Relaxed structures: Pm-3m HfIr3(110) on F-43m ScPtSb(110)

4 cells of HfIr3(110) on 3 of ScPtSb(110), with [001] along [1-1-2]; the film is strained by −1.1% and −1.1% in the plane and +0.8% along its normal. The learned potential PET-MAD placed the film on the substrate, for up to three pairs of terminations. DFT then relaxed up to 6 Å on each side of the interface, with the rest of the substrate held and the rest of the film rigid, and the same atoms of each slab alone.

The interface (20 Hf, 60 Ir, 30 Pt, 30 Sb and 30 Sc atoms), relaxed in r2SCAN+rVV10:
170
Lattice="4.482 6.3384 0 -8.9639 6.3384 0 0 0 48" pbc="T T F"
Sb -6.72 6.236 6.6
Sb -2.238 6.236 6.6
Sb 2.244 6.236 6.6
Sc -2.238 3.084 6.88
Sc -6.72 9.422 6.88
Sc -2.238 9.422 6.88
Pt 0.001 1.497 6.963
Pt -4.481 7.836 6.963
Pt 0.001 7.836 6.963
Sb -4.482 3.183 9.032
Sb 0 3.183 9.032
Pt -2.244 4.739 9.029
Pt 2.238 4.739 9.029
Sc -4.481 6.318 9.013
Sc 0.001 6.318 9.013
Sb -4.482 9.521 9.032
Pt -2.244 11.078 9.029
Sc -4.481 12.657 9.013
Pt 0 1.585 11.264
Sc -2.241 3.169 11.264
Sc 2.241 3.169 11.264
Sb -6.723 6.338 11.264
Sb -2.241 6.338 11.264
Sb 2.241 6.338 11.264
Pt -4.482 7.923 11.264
Pt 0 7.923 11.264
Sc -2.241 9.508 11.264
Sc 0 0 13.505
Sb -4.482 3.169 13.505
Sb 0 3.169 13.505
Pt -6.723 4.754 13.505
Pt -2.241 4.754 13.505
Pt 2.241 4.754 13.505
Sc -4.482 6.338 13.505
Sc 0 6.338 13.505
Sb -4.482 9.508 13.505
Pt 0 1.585 15.746
Sc -2.241 3.169 15.746
Sc 2.241 3.169 15.746
Sb -6.723 6.338 15.746
Sb -2.241 6.338 15.746
Sb 2.241 6.338 15.746
Pt -4.482 7.923 15.746
Pt 0 7.923 15.746
Sc -2.241 9.508 15.746
Sc 0 0 17.987
Sb -4.482 3.169 17.987
Sb 0 3.169 17.987
Pt -6.723 4.754 17.987
Pt -2.241 4.754 17.987
Pt 2.241 4.754 17.987
Sc -4.482 6.338 17.987
Sc 0 6.338 17.987
Sb -4.482 9.508 17.987
Pt 0 1.585 20.228
Sc -2.241 3.169 20.228
Sc 2.241 3.169 20.228
Sb -6.723 6.338 20.228
Sb -2.241 6.338 20.228
Sb 2.241 6.338 20.228
Pt -4.482 7.923 20.228
Pt 0 7.923 20.228
Sc -2.241 9.508 20.228
Sc -4.467 6.316 22.448
Sb -4.502 9.506 22.444
Pt -2.244 11.08 22.409
Sc -0.01 0.023 22.473
Sb -0.01 3.193 22.454
Pt -2.241 4.765 22.499
Pt 2.238 4.759 22.465
Sc -0.013 6.333 22.506
Sb 0.023 9.489 22.47
Sb -6.748 6.371 24.597
Pt -4.501 7.877 24.621
Sc -2.236 9.443 24.554
Pt -0.02 1.674 24.681
Sb 2.248 6.301 24.728
Pt 0.045 7.894 24.724
Sc -6.719 9.5 24.734
Sc -2.24 3.241 24.767
Sb -2.245 6.341 24.832
Pt -2.301 11.132 26.67
Sb -4.558 3.282 26.783
Sb -4.173 9.347 26.826
Sc -0.012 0.04 26.852
Pt 2.555 4.586 26.886
Pt -2.508 4.957 27.099
Sb -0.338 3.107 27.16
Sc -4.894 6.545 27.28
Sc 0.922 6.77 27.561
Ir -3.161 7.55 28.898
Ir -5.571 9.164 28.941
Ir -1.061 1.257 28.968
Ir -3.172 2.813 28.951
Ir -5.528 4.339 29.017
Ir 1.1 4.362 29.02
Ir -7.632 5.874 29.025
Ir -1.062 5.913 29.043
Hf 1.206 1.944 30.338
Hf 3.477 5.169 30.304
Ir 1.244 6.735 30.306
Ir -5.48 6.775 30.262
Hf -0.977 8.308 30.331
Ir -3.276 9.889 30.321
Ir -1.027 3.577 30.398
Hf -3.3 5.169 30.351
Ir -1.018 1.177 31.741
Ir -3.259 2.773 31.742
Ir -5.506 4.359 31.745
Ir 1.234 4.364 31.741
Ir -3.26 7.533 31.735
Ir -5.507 9.11 31.708
Ir -7.737 5.95 31.755
Ir -1.013 5.956 31.76
Ir 1.222 1.984 33.13
Hf -1.018 3.571 33.141
Ir -3.268 5.156 33.128
Ir 3.472 5.152 33.12
Hf -5.497 6.745 33.131
Hf 1.226 6.739 33.147
Ir -1.024 8.331 33.124
Hf -3.269 9.903 33.128
Ir -1.018 1.192 34.528
Ir -3.26 2.778 34.528
Ir -5.5 4.361 34.528
Ir 1.223 4.361 34.528
Ir -7.742 5.947 34.528
Ir -1.019 5.947 34.528
Ir -3.259 7.53 34.528
Ir -5.501 9.116 34.528
Hf 1.223 1.985 35.927
Ir -1.019 3.57 35.927
Hf -3.259 5.154 35.927
Hf 3.464 5.154 35.927
Ir -5.5 6.739 35.927
Ir 1.222 6.739 35.927
Hf -1.018 8.323 35.927
Ir -3.26 9.909 35.927
Ir -1.012 1.187 37.324
Ir -3.265 2.781 37.322
Ir -5.494 4.357 37.324
Ir 1.228 4.357 37.324
Ir -7.747 5.95 37.322
Ir -1.024 5.95 37.322
Ir -3.253 7.526 37.324
Ir -5.506 9.119 37.322
Hf -1.021 3.571 38.698
Hf -5.503 6.74 38.698
Hf 1.22 6.74 38.698
Hf -3.262 9.91 38.698
Ir 1.223 1.984 38.756
Ir -3.259 5.154 38.756
Ir 3.464 5.154 38.756
Ir -1.018 8.323 38.756
Ir -1.023 1.193 40.164
Ir -3.256 2.773 40.163
Ir -5.505 4.362 40.164
Ir 1.218 4.362 40.164
Ir -7.738 5.942 40.163
Ir -1.015 5.942 40.163
Ir -3.264 7.532 40.164
Ir -5.497 9.111 40.163
Hf 1.22 1.984 41.426
Ir -1.02 3.568 41.411
Hf -3.262 5.154 41.426
Hf 3.461 5.154 41.426
Ir -5.501 6.737 41.411
Ir 1.222 6.737 41.411
Hf -1.021 8.323 41.426
Ir -3.26 9.907 41.411

The strained slab of Pm-3m HfIr3(110) alone (20 Hf and 60 Ir atoms), relaxed in r2SCAN+rVV10:
80
Lattice="4.482 6.3384 0 -8.9639 6.3384 0 0 0 25.6" pbc="T T F"
Ir -1.021 1.2 6.609
Ir -3.266 2.788 6.609
Ir -5.503 4.37 6.609
Ir 1.22 4.37 6.609
Ir -7.747 5.957 6.609
Ir -1.025 5.957 6.609
Ir -3.262 7.539 6.609
Ir -5.506 9.126 6.609
Hf 1.218 1.994 7.889
Ir -1.023 3.579 7.909
Hf -3.264 5.163 7.889
Hf 3.459 5.163 7.889
Ir -5.505 6.748 7.909
Ir 1.218 6.748 7.909
Hf -1.023 8.333 7.889
Ir -3.264 9.917 7.909
Ir -1.026 1.204 9.284
Ir -3.26 2.784 9.283
Ir -5.508 4.374 9.284
Ir 1.214 4.374 9.284
Ir -7.742 5.953 9.283
Ir -1.019 5.953 9.283
Ir -3.268 7.543 9.284
Ir -5.501 9.122 9.283
Ir 1.218 1.994 10.684
Hf -1.023 3.579 10.705
Ir -3.264 5.163 10.684
Ir 3.459 5.163 10.684
Hf -5.505 6.748 10.705
Hf 1.218 6.748 10.705
Ir -1.023 8.332 10.684
Hf -3.264 9.917 10.705
Ir -1.022 1.201 12.079
Ir -3.264 2.787 12.078
Ir -5.504 4.37 12.079
Ir 1.219 4.37 12.079
Ir -7.746 5.956 12.078
Ir -1.023 5.956 12.078
Ir -3.264 7.539 12.079
Ir -5.505 9.125 12.078
Hf 1.218 1.994 13.478
Ir -1.023 3.579 13.478
Hf -3.264 5.163 13.478
Hf 3.459 5.163 13.478
Ir -5.505 6.748 13.478
Ir 1.218 6.748 13.478
Hf -1.023 8.332 13.478
Ir -3.264 9.918 13.478
Ir -1.017 1.196 14.875
Ir -3.269 2.79 14.873
Ir -5.499 4.366 14.875
Ir 1.224 4.366 14.875
Ir -7.751 5.959 14.873
Ir -1.029 5.959 14.873
Ir -3.258 7.535 14.875
Ir -5.51 9.128 14.873
Hf -1.025 3.58 16.248
Hf -5.507 6.749 16.248
Hf 1.216 6.749 16.248
Hf -3.266 9.919 16.248
Ir 1.218 1.994 16.306
Ir -3.264 5.163 16.306
Ir 3.459 5.163 16.306
Ir -1.023 8.332 16.306
Ir -1.028 1.202 17.715
Ir -3.261 2.782 17.713
Ir -5.509 4.371 17.715
Ir 1.213 4.371 17.715
Ir -7.743 5.951 17.713
Ir -1.02 5.951 17.713
Ir -3.268 7.541 17.715
Ir -5.502 9.12 17.713
Hf 1.215 1.993 18.976
Ir -1.024 3.577 18.962
Hf -3.267 5.163 18.976
Hf 3.456 5.163 18.976
Ir -5.506 6.747 18.962
Ir 1.217 6.746 18.962
Hf -1.026 8.332 18.976
Ir -3.265 9.916 18.962

The interface (20 Hf, 60 Ir, 30 Pt, 30 Sb and 30 Sc atoms), relaxed in r2SCAN+rVV10:
170
Lattice="4.482 6.3384 0 -8.9639 6.3384 0 0 0 50.4" pbc="T T F"
Sb -6.72 6.236 7.679
Sb -2.238 6.236 7.679
Sb 2.244 6.236 7.679
Pt 0.001 1.497 8.042
Sc -2.238 3.084 7.959
Pt -4.481 7.836 8.042
Pt 0.001 7.836 8.042
Sc -6.72 9.422 7.959
Sc -2.238 9.422 7.959
Sb -4.482 3.183 10.111
Sb 0 3.183 10.111
Pt -2.244 4.739 10.108
Pt 2.238 4.739 10.108
Sc -4.481 6.318 10.092
Sc 0.001 6.318 10.092
Sb -4.482 9.521 10.111
Pt -2.244 11.078 10.108
Sc -4.481 12.657 10.092
Pt 0 1.585 12.344
Sc -2.241 3.169 12.344
Sc 2.241 3.169 12.344
Sb -6.723 6.338 12.344
Sb -2.241 6.338 12.344
Sb 2.241 6.338 12.344
Pt -4.482 7.923 12.344
Pt 0 7.923 12.344
Sc -2.241 9.508 12.344
Sc 0 0 14.584
Sb -4.482 3.169 14.584
Sb 0 3.169 14.584
Pt -6.723 4.754 14.584
Pt -2.241 4.754 14.584
Pt 2.241 4.754 14.584
Sc -4.482 6.338 14.584
Sc 0 6.338 14.584
Sb -4.482 9.508 14.584
Pt 0 1.585 16.826
Sc -2.241 3.169 16.826
Sc 2.241 3.169 16.826
Sb -6.723 6.338 16.826
Sb -2.241 6.338 16.826
Sb 2.241 6.338 16.826
Pt -4.482 7.923 16.826
Pt 0 7.923 16.826
Sc -2.241 9.508 16.826
Sc 0 0 19.067
Sb -4.482 3.169 19.067
Sb 0 3.169 19.067
Pt -6.723 4.754 19.067
Pt -2.241 4.754 19.067
Pt 2.241 4.754 19.067
Sc -4.482 6.338 19.067
Sc 0 6.338 19.067
Sb -4.482 9.508 19.067
Pt 0 1.585 21.307
Sc -2.241 3.169 21.307
Sc 2.241 3.169 21.307
Sb -6.723 6.338 21.307
Sb -2.241 6.338 21.307
Sb 2.241 6.338 21.307
Pt -4.482 7.923 21.307
Pt 0 7.923 21.307
Sc -2.241 9.508 21.307
Sb 0.011 3.165 23.541
Pt -2.244 4.75 23.522
Sc -4.474 6.349 23.544
Sc 0.006 6.329 23.546
Sb -4.476 9.522 23.539
Pt -2.232 11.074 23.539
Sc -4.489 12.662 23.531
Pt 2.242 4.758 23.555
Sb -0.01 9.498 23.555
Pt 0.029 1.529 25.731
Sc -2.247 3.17 25.729
Sb -6.735 6.284 25.736
Sb -2.236 6.364 25.745
Pt -4.496 7.966 25.747
Sb 2.271 6.357 25.816
Pt 0.016 7.89 25.766
Sc -6.686 9.534 25.804
Sc -2.243 9.483 25.884
Sb -0.073 3.236 27.838
Sc -4.623 6.25 27.761
Pt -2.337 4.881 27.942
Pt 2.266 4.807 27.964
Sc -8.614 6.316 28.103
Sb 0.269 9.306 28.083
Pt -2.069 10.915 28.077
Sc -0.054 6.269 28.152
Sb -4.973 9.132 28.52
Ir -5.8 7.166 30.153
Ir -3.602 10.564 30.219
Ir -1.343 4.031 30.264
Ir 0.864 7.387 30.28
Hf 1.006 2.535 30.385
Hf -3.524 5.661 30.439
Hf 2.998 5.698 30.433
Hf -1.44 8.935 30.38
Ir -8.08 6.502 31.595
Ir -1.328 6.505 31.616
Ir -3.63 8.093 31.641
Ir -1.338 1.764 31.667
Ir -3.573 3.323 31.696
Ir 0.829 4.943 31.651
Ir -5.844 4.954 31.676
Ir -5.792 9.656 31.692
Ir 0.888 2.55 33.068
Hf -1.359 4.139 33.116
Ir -3.592 5.729 33.08
Ir 3.134 5.7 33.081
Hf -5.854 7.297 33.091
Hf 0.898 7.288 33.126
Ir -1.354 8.872 33.06
Hf -3.574 10.47 33.098
Ir -1.353 1.754 34.47
Ir -3.593 3.333 34.474
Ir -5.836 4.921 34.468
Ir 0.883 4.92 34.478
Ir -8.077 6.506 34.461
Ir -1.347 6.503 34.469
Ir -3.597 8.093 34.467
Ir -5.834 9.671 34.47
Hf 0.887 2.544 35.874
Ir -1.354 4.129 35.874
Hf -3.595 5.713 35.874
Hf 3.128 5.713 35.874
Ir -5.836 7.298 35.874
Ir 0.887 7.298 35.874
Hf -1.354 8.882 35.874
Ir -3.595 10.467 35.874
Ir -1.354 1.752 37.272
Ir -3.595 3.335 37.273
Ir -5.836 4.921 37.272
Ir 0.887 4.921 37.272
Ir -8.076 6.504 37.273
Ir -1.354 6.504 37.273
Ir -3.595 8.09 37.272
Ir -5.835 9.673 37.273
Ir 0.887 2.544 38.659
Hf -1.356 4.13 38.665
Ir -3.595 5.713 38.659
Ir 3.128 5.713 38.659
Hf -5.838 7.299 38.665
Hf 0.885 7.299 38.665
Ir -1.354 8.882 38.659
Hf -3.597 10.468 38.665
Ir -1.351 1.748 40.058
Ir -3.599 3.339 40.06
Ir -5.833 4.917 40.058
Ir 0.89 4.917 40.058
Ir -8.081 6.508 40.06
Ir -1.358 6.508 40.06
Ir -3.592 8.086 40.058
Ir -5.84 9.678 40.06
Hf 0.885 2.547 41.447
Hf -3.597 5.716 41.447
Hf 3.126 5.716 41.447
Hf -1.356 8.885 41.447
Ir -1.354 4.131 41.512
Ir -5.836 7.3 41.512
Ir 0.887 7.3 41.512
Ir -3.595 10.469 41.512
Ir -1.36 1.755 42.727
Ir -3.584 3.329 42.726
Ir -5.842 4.925 42.727
Ir 0.881 4.925 42.727
Ir -8.066 6.498 42.726
Ir -1.343 6.498 42.726
Ir -3.601 8.094 42.727
Ir -5.825 9.667 42.726

The strained slab of Pm-3m HfIr3(110) alone (20 Hf and 60 Ir atoms), relaxed in r2SCAN+rVV10:
80
Lattice="4.482 6.3384 0 -8.9639 6.3384 0 0 0 25.6" pbc="T T F"
Hf 0.893 2.538 6.626
Hf -3.589 5.707 6.626
Hf 3.134 5.707 6.626
Hf -1.348 8.876 6.626
Ir -1.348 4.122 6.666
Ir -5.83 7.292 6.666
Ir 0.893 7.292 6.666
Ir -3.589 10.461 6.666
Ir -1.36 1.754 7.881
Ir -3.577 3.321 7.881
Ir -5.842 4.923 7.881
Ir 0.881 4.923 7.881
Ir -8.059 6.491 7.881
Ir -1.336 6.491 7.881
Ir -3.601 8.093 7.881
Ir -5.818 9.66 7.881
Ir 0.893 2.538 9.284
Ir -3.589 5.707 9.284
Ir 3.134 5.707 9.284
Ir -1.348 8.876 9.284
Hf -1.348 4.122 9.365
Hf -5.83 7.292 9.365
Hf 0.893 7.291 9.365
Hf -3.589 10.461 9.365
Ir -1.346 1.744 10.729
Ir -3.591 3.331 10.729
Ir -5.828 4.913 10.729
Ir 0.895 4.913 10.729
Ir -8.072 6.5 10.729
Ir -1.349 6.5 10.729
Ir -3.587 8.083 10.729
Ir -5.832 9.67 10.729
Hf 0.893 2.537 12.124
Ir -1.348 4.123 12.124
Hf -3.589 5.707 12.124
Hf 3.134 5.707 12.124
Ir -5.83 7.292 12.124
Ir 0.893 7.292 12.124
Hf -1.348 8.876 12.124
Ir -3.589 10.461 12.124
Ir -1.348 1.746 13.523
Ir -3.588 3.329 13.523
Ir -5.83 4.915 13.523
Ir 0.893 4.915 13.523
Ir -8.07 6.498 13.523
Ir -1.348 6.498 13.523
Ir -3.589 8.084 13.523
Ir -5.829 9.667 13.523
Ir 0.893 2.538 14.91
Hf -1.35 4.123 14.915
Ir -3.589 5.707 14.91
Ir 3.134 5.707 14.91
Hf -5.832 7.293 14.915
Hf 0.891 7.293 14.915
Ir -1.348 8.876 14.91
Hf -3.591 10.462 14.915
Ir -1.345 1.742 16.308
Ir -3.593 3.333 16.31
Ir -5.827 4.911 16.308
Ir 0.896 4.911 16.308
Ir -8.075 6.502 16.31
Ir -1.352 6.502 16.31
Ir -3.586 8.08 16.308
Ir -5.834 9.671 16.31
Hf 0.891 2.54 17.698
Hf -3.591 5.71 17.698
Hf 3.132 5.71 17.698
Hf -1.35 8.879 17.698
Ir -1.348 4.125 17.762
Ir -5.83 7.294 17.762
Ir 0.893 7.294 17.762
Ir -3.589 10.463 17.762
Ir -1.354 1.749 18.977
Ir -3.578 3.323 18.976
Ir -5.836 4.918 18.977
Ir 0.887 4.918 18.977
Ir -8.06 6.492 18.976
Ir -1.337 6.492 18.976
Ir -3.595 8.088 18.977
Ir -5.819 9.661 18.976
